Relaxed structures: amorphous C65B35 at 2.583 g/cm³

A learned potential made each cell by melting and quenching, and DFT then relaxed it at 0 K.

A cell of the glass, at a fixed density (B34C63), relaxed in r2SCAN+rVV10:
97
Lattice="8.9742 0 0 0 8.9742 0 0 0 8.9742" pbc="T T T"
B 1.077 0.696 0.132
C 6.16 3.859 0.146
C 8.902 8.635 0.146
B 6.873 1.369 0.15
C 0.566 2.18 0.216
B 3.151 3.125 0.349
C 7.711 0.243 0.825
C 5.537 7.819 0.757
B 3.225 1.573 0.947
C 6.28 2.595 0.887
C 6.225 5.094 0.922
C 0.069 4.386 1.066
B 4.813 2.131 1.227
C 3.699 5.378 1.188
C 0.26 2.942 1.321
B 7.796 5.302 1.311
C 2.864 4.239 1.39
B 6.943 7.973 1.544
B 1.398 4.998 1.729
C 7.86 6.675 1.98
B 4.9 7.49 2.147
B 8.052 0.427 2.336
B 4.12 1.255 2.383
B 6.66 2.764 2.399
C 5.75 5.212 2.405
C 4.329 6.013 2.381
C 2.652 1.979 2.459
C 0.146 7.088 2.541
B 0.124 2.186 2.681
C 2.989 3.439 2.678
C 1.279 6.241 2.665
C 0.226 8.462 2.855
C 5.879 3.88 3.132
C 6.188 8.081 3.117
C 7.645 1.804 3.154
B 4.58 2.867 3.152
B 6.674 6.435 3.161
B 4.749 8.947 3.216
C 1.483 1.528 3.261
C 1.39 0.019 3.369
C 2.318 6.735 3.477
C 3.522 5.807 3.677
B 3.003 4.323 3.848
C 2.388 8.107 3.868
B 6.272 0.174 4.264
C 7.186 1.469 4.636
C 6.385 3.897 4.577
C 4.752 0.64 4.718
C 1.628 2.197 4.693
C 4.64 2.159 4.657
C 7.711 4.678 4.693
C 7.072 6.095 4.681
B 3.672 8.429 4.664
C 1.238 3.675 4.965
C 0.114 4.576 5.01
C 6.08 2.552 5.206
B 3.953 6.1 5.196
B 3.206 2.538 5.348
C 2.604 4.046 5.318
B 6.123 5.146 5.46
B 0.661 5.925 5.536
C 7.601 7.2 5.538
C 0.757 1.449 5.586
C 8.289 1.525 5.706
C 8.953 7.301 5.725
C 4.283 7.458 5.808
B 5.107 8.735 6.002
C 3.106 5.145 6.145
C 1.34 0.658 6.605
C 1.814 5.819 6.553
B 0.903 8.16 6.628
B 6.127 2.592 6.818
B 6.708 7.616 6.795
C 3.099 2.368 6.92
C 7.957 1.847 7.033
C 6.223 5.098 6.981
B 3.404 7.779 7.043
C 2.016 7.144 7.144
C 5.952 8.931 7.336
C 2.41 1.219 7.359
C 6.623 1.336 7.584
B 3.705 4.785 7.578
C 6.056 3.892 7.675
C 6.614 6.32 7.678
C 3.377 3.313 7.871
B 1.115 5.351 7.925
B 8.789 2.885 8.033
C 8.906 4.516 8.433
B 8.056 6.132 8.354
C 3.618 8.461 8.43
C 1.443 6.734 8.62
C 5.093 8.532 8.607
B 2.955 7.054 8.748
C 2.648 0.652 8.761
C 4.008 5.81 8.789
C 0.08 7.309 8.761
B 5.602 6.276 8.945

A cell of the glass, at a fixed density (B36C66), relaxed in r2SCAN+rVV10:
102
Lattice="9.125 0 0 0 9.125 0 0 0 9.125" pbc="T T T"
C 7.476 0.722 0.289
C 1.841 3.137 0.296
C 7.804 4.484 0.335
C 1.302 5.808 0.484
C 1.33 1.918 0.736
B 4.597 7.238 0.709
C 7.555 3.164 0.834
B 8.42 7.166 0.754
C 4.53 2.78 0.899
C 5.059 8.824 0.889
C 4.584 4.239 0.977
C 0.617 8.098 0.974
B 3.387 8.793 0.966
B 8.814 5.428 1.083
B 1.84 4.405 1.152
C 1.558 7.009 1.459
C 7.771 0.384 1.705
C 2.957 7.507 1.705
C 4.512 0.476 1.94
C 4.583 1.976 2.022
C 5.094 4.953 2.042
C 5.224 6.424 1.998
C 0.177 9.119 2.064
B 1.134 1.272 2.175
C 7.442 2.881 2.182
B 7.88 6.367 2.329
C 7.56 1.551 2.62
B 7.336 8.179 2.551
C 2.148 4.176 2.714
C 9.045 5.434 2.676
C 1.206 6.426 2.787
B 3.925 6.947 2.793
C 6.438 6.896 2.79
B 3.537 8.675 2.855
C 5.45 4.286 3.343
B 2.389 5.556 3.316
C 8.736 8.344 3.331
C 2.081 1.607 3.385
B 4.646 2.783 3.416
B 2.847 2.958 3.36
B 6.876 3.563 3.432
B 0.674 4.302 3.378
B 0.374 7.125 3.805
C 2.826 0.379 3.984
C 7.667 1.43 4
C 6 6.552 4.235
B 4.507 7.304 4.354
B 8.244 0.157 4.542
C 5.694 5.14 4.495
C 3.154 6.282 4.562
C 4.178 0.645 4.721
C 4.847 1.858 4.702
C 7.374 2.756 4.71
C 0.622 3.794 4.832
B 1.879 2.558 4.85
B 3.645 3.061 4.981
C 0.643 6.72 5.265
C 2.105 6.99 5.321
C 6.702 7.232 5.32
B 2.186 0.078 5.38
C 4.688 8.51 5.389
B 6.158 2.092 5.462
C 8.605 3.145 5.469
B 0.759 5.174 5.768
C 6.151 8.376 5.801
C 5.442 4.779 5.893
C 1.815 1.412 5.985
B 3.944 5.656 5.964
C 8.606 9.074 6.058
C 4.083 4.055 6.184
B 0.323 1.207 6.346
C 2.354 7.931 6.346
B 7.712 6.867 6.385
C 9.089 7.639 6.391
C 3.837 8.151 6.676
B 7.079 0.142 6.756
C 8.813 2.702 6.836
C 6.289 1.629 6.875
B 6.396 5.122 7.075
C 4.108 6.739 7.163
C 0.936 5.046 7.265
B 1.992 1.704 7.487
B 0.919 3.566 7.54
B 1.163 7.62 7.52
B 7.494 2.268 7.561
B 3.884 0.196 7.707
C 3.795 3.735 7.693
C 5.094 1.243 7.804
C 7.32 6.31 7.824
C 2.4 3.08 8.012
C 1.241 6.093 8.13
C 7.308 4.945 8.246
C 7.229 8.802 8.344
B 4.47 2.483 8.488
C 4.326 6.399 8.482
C 1.386 0.975 8.716
B 4.212 4.877 8.747
C 7.519 7.462 8.695
C 2.69 0.102 8.833
C 1.212 8.639 8.77
B 5.807 0.335 8.862
C 7.514 2.074 9.05

A cell of the glass, at a fixed density (B36C66), relaxed in r2SCAN+rVV10:
102
Lattice="9.125 0 0 0 9.125 0 0 0 9.125" pbc="T T T"
B 8.954 3.64 0.111
C 0.035 5.207 0.531
C 4.948 5.917 0.726
B 5.666 0.878 0.833
C 0.884 2.805 0.799
C 5.042 7.486 0.934
B 7.4 2.501 1.057
B 3.497 5.482 1.081
C 7.685 7.464 1.113
C 0.742 0.088 1.238
C 3.065 4.011 1.18
B 8.289 8.937 1.166
C 1.141 1.539 1.306
C 3.981 2.917 1.268
B 7.925 5.912 1.28
C 2.191 6.362 1.254
C 7.159 0.971 1.376
C 1.731 3.881 1.433
C 4.273 0.522 1.599
C 3.463 1.607 1.745
C 1.136 5.25 1.675
B 6.371 7.774 1.818
C 3.965 8.156 1.801
B 5.517 5.176 1.991
C 2.56 7.531 2.144
C 7.052 4.927 2.174
C 2.115 1.69 2.431
C 7.274 3.416 2.408
C 1.433 8.511 2.522
B 4.61 3.507 2.671
B 7.215 0.646 2.936
C 0.499 5.134 3.028
C 5.989 3.003 3.118
B 1.964 3.149 3.131
B 3.637 7.03 3.136
C 1.929 0.565 3.343
B 4.489 5.52 3.271
B 4.755 8.267 3.285
C 6.286 8.501 3.321
C 8.38 2.98 3.411
C 0.498 3.732 3.411
B 6.286 5.358 3.503
B 0.48 7.67 3.481
C 9.116 6.235 3.697
C 8.292 1.489 3.819
C 3.319 3.414 3.966
C 6.177 2.519 4.374
C 3.777 4.827 4.5
B 2.713 0.76 4.633
B 0.344 0.852 4.698
C 3.58 2.134 4.728
C 7.593 2.497 4.706
B 7.967 6.352 4.707
C 9.113 8.496 4.653
B 3.886 7.539 4.809
B 6.624 8.026 4.789
C 6.699 5.434 4.962
B 5.045 1.853 5.147
C 3.186 6.051 5.241
C 8.046 7.832 5.405
C 5.313 7.433 5.531
C 2.992 8.639 5.567
C 0.774 1.668 5.944
C 4.36 5.174 5.872
C 8.018 3.119 6
B 7.522 4.61 6.001
C 5.621 6.018 5.954
C 2.022 6.352 6.043
C 0.389 3.025 6.14
C 5.391 0.858 6.285
C 1.941 7.783 6.337
C 1.379 3.962 6.453
C 1.121 5.387 6.502
B 5.939 8.507 6.491
B 4.133 8.921 6.577
B 8.746 7.53 6.791
B 2.789 3.301 6.852
C 4.065 4.204 6.923
C 1.572 1.15 6.983
B 7.296 2.513 7.349
C 7.727 5.443 7.306
C 9.116 6.041 7.276
B 1.137 8.819 7.346
C 6.012 1.617 7.361
B 6.256 6.199 7.431
C 2.667 1.867 7.492
C 6.235 7.922 7.914
C 8.827 8.49 8.004
C 4.79 4.153 8.097
B 2.407 7.845 8.092
C 3.829 8.521 8.083
B 3.777 0.994 8.174
B 7.086 4.617 8.454
C 5.25 1.541 8.59
C 5.614 5.297 8.603
C 0.615 6.039 8.623
C 7.587 3.125 8.741
C 5.046 7.999 8.679
B 7.585 7.992 8.673
C 1.724 6.789 9.011
B 0.96 8.356 9.002
B 4.759 2.918 9.055

A cell of the glass, at a fixed density (B34C64), relaxed in r2SCAN+rVV10:
98
Lattice="9.006 0 0 0 9.006 0 0 0 9.006" pbc="T T T"
C 2.068 2.239 0.117
C 7.886 6.216 0.084
C 4.187 3.881 0.232
C 2.48 0.779 0.441
C 1.13 0.022 0.536
B 1.131 7.471 0.85
C 3.275 4.984 0.878
B 3.872 6.407 1.081
C 4.615 8.99 1.08
C 7.234 5.831 1.24
C 4.868 3.022 1.349
B 0.146 0.689 1.521
B 1.586 2.778 1.548
C 3.444 0.593 1.648
C 6.106 3.263 1.85
C 5.753 8.669 1.896
B 2.346 4.362 1.983
B 6.923 4.586 1.969
C 0.372 2.007 2.208
C 4.03 2.111 2.253
C 0.98 6.849 2.312
B 6.826 0.645 2.533
C 2.737 2.758 2.514
C 5.528 7.416 2.473
B 0.869 5.222 2.588
B 6.664 6.366 2.589
C 8.292 8.969 2.615
C 6.828 2.271 2.687
B 3.992 7.038 2.69
B 8.29 2.917 2.937
C 8.413 4.493 2.876
B 8.619 7.455 2.891
C 3.201 8.716 2.938
C 0.249 0.869 3.221
B 2.267 7.397 3.155
C 2.256 4.88 3.554
C 4.58 1.789 3.726
B 7.03 5.044 3.706
B 2.812 3.425 3.826
C 6.103 1.578 3.902
B 4.14 0.354 4.045
B 3.287 6.069 4.03
B 7.758 6.542 3.99
B 7.04 2.756 4.408
B 2.288 8.782 4.373
C 0.963 0.585 4.478
B 1.156 4.954 4.642
B 6.548 0.209 4.72
C 3.896 2.812 4.801
C 2.249 7.158 4.845
C 6.373 4.142 4.899
B 8.659 2.67 5.029
C 5.167 8.676 4.955
B 4.782 4.102 5.088
C 0.307 3.97 5.412
C 7.816 8.563 5.44
C 3.996 5.425 5.493
C 7.778 7.071 5.544
C 0.568 1.538 5.554
C 1.365 6.188 5.57
C 4.503 7.784 5.714
C 3.058 8.093 5.704
C 0.094 0.118 5.799
B 6.489 6.198 6.042
B 3.232 2.132 6.173
C 4.977 6.491 6.199
B 2.593 5.303 6.334
C 0.015 6.395 6.275
C 6.869 4.691 6.357
B 8.46 4.879 6.405
C 1.632 2.063 6.505
B 1.411 3.629 6.468
B 2.406 8.671 6.978
C 0.822 8.576 7.057
C 6.074 3.965 7.456
C 0.236 7.25 7.511
C 3.9 1.796 7.576
C 2.292 4.252 7.633
C 6.386 2.557 7.722
B 4.73 6.058 7.734
C 5.379 1.574 7.79
C 1.073 1.893 7.984
C 7.718 2.121 7.975
C 5.666 0.205 8.102
C 3.254 0.405 8.14
C 8.923 2.832 8.08
C 0.483 0.525 8.198
C 8.035 0.758 8.154
B 0.488 4.19 8.164
C 5.071 4.578 8.154
B 7.07 8.651 8.182
C 7.902 7.353 8.31
C 3.179 3.034 8.405
B 2.52 5.682 8.532
C 1.136 6.505 8.615
C 4.436 8.566 8.639
C 0.116 5.462 8.77
C 4.221 7.051 8.752
